Relaxed point defects in KCsZnPH (Cmc21)

Each is one defect in a periodic cell, named by the atoms that it adds and removes. Nearby atoms may have rearranged, and its site needn't be the most stable one. Unless it was free, the lattice is the bulk crystal's, which may come from another functional.

One H vacancy (Cs10H9K10P10Zn10, charge +1), relaxed in r2SCAN:
49
Lattice="8.1986 0 -7.0913 6.149 9.0825 0 6.149 -9.0825 7.0913" pbc="T T T"
Zn 10.242 4.569 -5.923
H 8.238 -0.032 -5.303
P 12.295 4.618 -4.76
K 12.292 -2.072 -3.578
Cs 6.152 1.541 -3.592
Cs 10.252 1.548 -3.594
K 10.238 7.037 -3.616
K 8.206 -2.071 -3.534
Cs 14.267 1.631 -3.547
Zn 10.238 -4.603 -2.387
Zn 8.195 4.534 -2.405
Zn 12.29 4.508 -2.403
H 16.393 0.015 -2.038
H 4.074 -0.001 -1.825
H 12.282 0.016 -1.808
H 8.19 0.009 -1.581
P 12.302 -4.615 -1.21
P 6.146 4.492 -1.216
P 10.255 4.495 -1.216
P 14.339 4.481 -1.2
Cs 10.327 -1.651 -0.121
Cs 6.045 -1.646 -0.131
Cs 14.344 -1.536 -0.065
Cs 18.445 -1.546 -0.066
K 8.201 2.221 -0.095
K 14.368 -7.027 0.04
K 4.1 2.048 -0.024
K 12.3 2.076 -0.003
K 16.406 2.062 -0.041
Cs 8.171 7.536 -0.048
Zn 8.201 -4.51 1.164
Zn 12.299 -4.494 1.156
Zn 6.136 4.583 1.152
Zn 10.238 4.574 1.158
H 4.269 -0.02 1.734
H 12.182 -0.018 1.722
H 16.42 0.001 1.686
P 10.255 -4.461 2.341
P 14.338 -4.463 2.339
P 6.145 -4.448 2.339
P 8.191 4.539 2.343
Cs 8.215 -7.539 3.466
K 12.304 -2.048 3.538
Cs 10.349 1.628 3.537
K 8.205 -2.242 3.654
Zn 6.151 -4.597 4.718
Zn 10.248 -4.595 4.708
H 12.287 0.042 5.297
P 8.202 -4.639 5.902

One H vacancy (Cs10H9K10P10Zn10, charge -1), relaxed in r2SCAN:
49
Lattice="8.1986 0 -7.0913 6.149 9.0825 0 6.149 -9.0825 7.0913" pbc="T T T"
Zn 10.254 4.553 -5.923
H 8.218 -0.017 -5.355
P 12.304 4.618 -4.755
K 8.196 -2.066 -3.575
K 12.359 -2.049 -3.571
Cs 10.244 1.539 -3.571
Cs 6.141 1.559 -3.615
K 10.232 7.03 -3.59
Cs 14.354 1.598 -3.482
Zn 10.257 -4.487 -2.367
Zn 8.195 4.528 -2.398
Zn 12.298 4.493 -2.391
H 8.068 0.012 -1.867
H 4.061 0.032 -1.827
H 12.282 0.026 -1.804
H 16.421 0.013 -1.756
P 12.313 -4.635 -1.207
P 6.151 4.525 -1.225
P 10.25 4.507 -1.215
P 14.339 4.471 -1.197
Cs 10.168 -1.576 -0.179
Cs 6.054 -1.588 -0.106
Cs 14.329 -1.57 -0.096
Cs 18.454 -1.563 -0.074
K 8.202 2.08 -0.065
Cs 8.186 7.519 -0.053
K 14.38 -7.038 0.006
K 4.171 2.049 0.013
K 12.247 2.039 0.017
K 16.375 2.071 -0.028
Zn 12.293 -4.515 1.143
Zn 8.187 -4.515 1.165
Zn 6.168 4.56 1.154
Zn 10.225 4.552 1.165
H 4.057 -0.009 1.745
H 12.455 -0.017 1.727
H 16.446 -0.013 1.728
P 6.143 -4.488 2.332
P 10.252 -4.512 2.336
P 14.342 -4.47 2.336
P 8.198 4.613 2.364
Cs 8.22 -7.526 3.5
K 12.241 -2.038 3.468
K 8.196 -2.098 3.577
Cs 10.354 1.592 3.562
Zn 6.156 -4.61 4.708
Zn 10.246 -4.587 4.7
H 12.332 -0.024 5.309
P 8.211 -4.642 5.901

One H vacancy (Cs10H9K10P10Zn10, atomic moments summing to 0.2 μB), relaxed in r2SCAN:
49
Lattice="8.1986 0 -7.0913 6.149 9.0825 0 6.149 -9.0825 7.0913" pbc="T T T"
Zn 10.244 4.572 -5.932
H 8.227 -0.017 -5.347
P 12.299 4.623 -4.765
K 8.2 -2.056 -3.569
K 12.329 -2.053 -3.582
Cs 6.154 1.554 -3.61
Cs 10.251 1.556 -3.601
Cs 14.328 1.588 -3.557
K 10.237 7.033 -3.593
Zn 10.244 -4.576 -2.39
Zn 8.195 4.524 -2.403
Zn 12.295 4.505 -2.403
H 4.072 0.029 -1.83
H 8.154 0.018 -1.804
H 12.277 0.022 -1.815
H 16.394 0.022 -1.832
P 12.305 -4.614 -1.219
P 6.15 4.502 -1.219
P 10.253 4.498 -1.222
P 14.341 4.483 -1.206
Cs 6.081 -1.577 -0.11
Cs 10.248 -1.585 -0.124
Cs 14.337 -1.552 -0.079
Cs 18.442 -1.549 -0.075
K 8.204 2.125 -0.063
Cs 8.182 7.539 -0.068
K 14.365 -7.024 0.005
K 4.139 2.056 -0.007
K 12.275 2.062 -0.001
K 16.392 2.063 -0.024
Zn 12.291 -4.496 1.142
Zn 6.151 4.595 1.15
Zn 10.236 4.592 1.149
Zn 8.193 -4.506 1.159
H 4.123 -0.01 1.737
H 12.354 -0.017 1.714
H 16.435 -0.008 1.71
P 6.141 -4.477 2.331
P 10.251 -4.49 2.334
P 14.337 -4.464 2.332
P 8.198 4.616 2.342
Cs 8.218 -7.532 3.474
K 12.269 -2.045 3.505
Cs 10.311 1.58 3.523
K 8.2 -2.128 3.583
Zn 6.153 -4.597 4.703
Zn 10.247 -4.591 4.7
H 12.302 0.013 5.29
P 8.205 -4.633 5.89
